Relaxed structures: Sr0.5Pb0.5ZrO3/BaZrO3 on BaZrO3(001)

Each layer is strained to the substrate's lattice, and an alloy is one ordered cell. In a superlattice, the layers' middles were held while the interfaces relaxed.

Bulk Sr0.5Pb0.5ZrO3, strained in its (001) plane, started from a⁻a⁻c⁺ tilts (Sr0.5Pb0.5ZrO3), relaxed in r2SCAN:
{"group": "P2_1/m", "cell": {"a": 5.947, "b": 8.12, "c": 5.947, "beta": 90.0}, "sites": [["O", "2e", 0.0802, 0.75, 0.0052], ["O", "2e", 0.4269, 0.75, 0.5135], ["O", "4f", 0.2349, 0.0447, 0.2654], ["O", "4f", 0.2723, 0.0413, 0.772], ["Pb", "2e", 0.025, 0.25, 0.5065], ["Sr", "2e", 0.495, 0.25, 0.0203], ["Zr", "2a", 0, 0, 0], ["Zr", "2d", 0.5, 0, 0.5]]}

Bulk Sr0.5Pb0.5ZrO3, strained in its (001) plane, started from a⁻a⁻c⁻ tilts (Sr0.5Pb0.5ZrO3), relaxed in r2SCAN:
{"group": "Pmma", "cell": {"a": 8.116, "b": 5.947, "c": 5.947}, "sites": [["O", "2e", 0.25, 0, 0.0822], ["O", "2f", 0.25, 0.5, 0.4263], ["O", "8l", 0.0449, 0.2467, 0.7465], ["Pb", "2f", 0.25, 0.5, 0.9698], ["Sr", "2e", 0.25, 0, 0.5061], ["Zr", "2a", 0, 0, 0], ["Zr", "2d", 0, 0.5, 0.5]]}

A superlattice of the two layers (11 Ba, 72 O, 6 Pb, 7 Sr and 24 Zr atoms), relaxed in r2SCAN:
120
Lattice="5.947 0 0 0 5.947 0 0 0 49.5195" pbc="T T T"
Zr 5.934 0.042 0.028
Zr 3.006 2.956 0.008
O 4.519 1.516 0.21
O 4.398 4.51 0.25
Ba 2.981 0.003 2.128
O 2.786 2.968 2.112
Ba 5.943 3.007 2.124
O 0.188 5.928 2.107
O 4.448 1.473 4.129
O 4.479 4.446 4.135
Zr 0.014 0.006 4.214
Zr 2.962 2.976 4.207
O 1.469 1.505 4.302
O 1.504 4.479 4.298
Ba 2.979 0.001 6.314
O 3.032 2.972 6.31
Ba 5.942 2.977 6.313
O 5.888 5.946 6.31
Zr 0 0 8.411
O 1.487 1.487 8.405
O 4.46 1.487 8.416
Zr 2.974 2.974 8.411
O 1.487 4.46 8.405
O 4.46 4.46 8.416
O 0.007 0 10.513
Ba 2.973 0 10.513
Ba 0 2.973 10.513
O 2.966 2.973 10.513
Zr 0 0 12.616
O 1.487 1.487 12.621
O 4.46 1.487 12.611
Zr 2.974 2.974 12.616
O 1.487 4.46 12.621
O 4.46 4.46 12.611
Ba 2.974 0 14.718
O 5.94 0 14.718
Ba 0 2.974 14.718
O 2.981 2.974 14.718
O 1.513 1.463 16.768
Zr 2.963 2.975 16.82
O 1.461 4.435 16.758
Zr 0.013 5.946 16.82
O 4.486 1.512 16.876
O 4.439 4.483 16.867
Ba 2.979 0.004 18.921
O 2.829 2.989 18.92
Ba 5.945 2.972 18.901
O 0.142 5.937 18.922
O 4.43 1.449 20.853
O 4.527 4.41 20.875
Zr 5.941 0.017 21.02
Zr 2.995 2.993 21.021
O 1.473 1.515 21.169
O 1.57 4.54 21.206
Sr 2.979 0.112 23.071
O 3.249 2.877 23.083
Ba 0.02 3.041 23.071
O 5.604 5.935 23.093
O 1.652 4.591 24.825
O 1.442 1.531 24.914
Zr 0.024 0.051 25.137
Zr 2.964 2.973 25.149
O 4.32 1.311 25.37
O 4.605 4.319 25.393
Sr 2.991 5.85 27.135
O 2.588 3.122 27.18
Pb 5.901 3.267 27.192
O 0.423 5.714 27.194
O 4.273 1.296 28.931
O 4.534 4.359 28.879
Zr 5.919 0.079 29.231
Zr 2.986 2.975 29.221
O 1.415 1.525 29.511
O 1.561 4.523 29.588
Sr 2.935 0.131 31.23
O 3.392 2.905 31.247
Pb 0.155 3.196 31.237
O 5.473 5.793 31.246
O 1.397 1.578 32.916
O 1.62 4.591 32.944
Zr 0 0 33.279
Zr 2.974 2.974 33.279
O 4.327 1.356 33.614
O 4.55 4.369 33.642
O 0.477 0.031 35.309
Pb 5.798 2.935 35.309
O 2.539 3.054 35.309
Sr 3.003 5.826 35.309
O 4.327 1.356 37.004
O 4.55 4.369 36.976
Zr 0 0 37.339
Zr 2.974 2.974 37.339
O 1.397 1.578 37.702
O 1.62 4.591 37.675
Sr 2.944 0.121 39.369
O 3.408 2.893 39.369
Pb 0.149 3.012 39.369
O 5.47 5.916 39.369
O 1.569 4.537 41.036
O 1.4 1.543 41.06
Zr 5.923 0.052 41.375
Zr 2.979 2.978 41.399
O 4.286 1.31 41.694
O 4.522 4.377 41.742
O 2.569 3.06 43.432
O 0.447 5.726 43.429
Pb 5.869 3.284 43.455
Sr 3.003 5.871 43.453
O 4.476 4.415 45.123
O 4.399 1.378 45.204
Zr 0.014 0.078 45.456
Zr 2.967 2.928 45.461
O 1.591 1.349 45.737
O 1.475 4.407 45.806
O 3.345 3.081 47.496
Pb 0.048 3.303 47.504
O 5.546 5.713 47.488
Sr 2.964 5.864 47.519
O 1.411 4.361 49.318
O 1.624 1.331 49.354
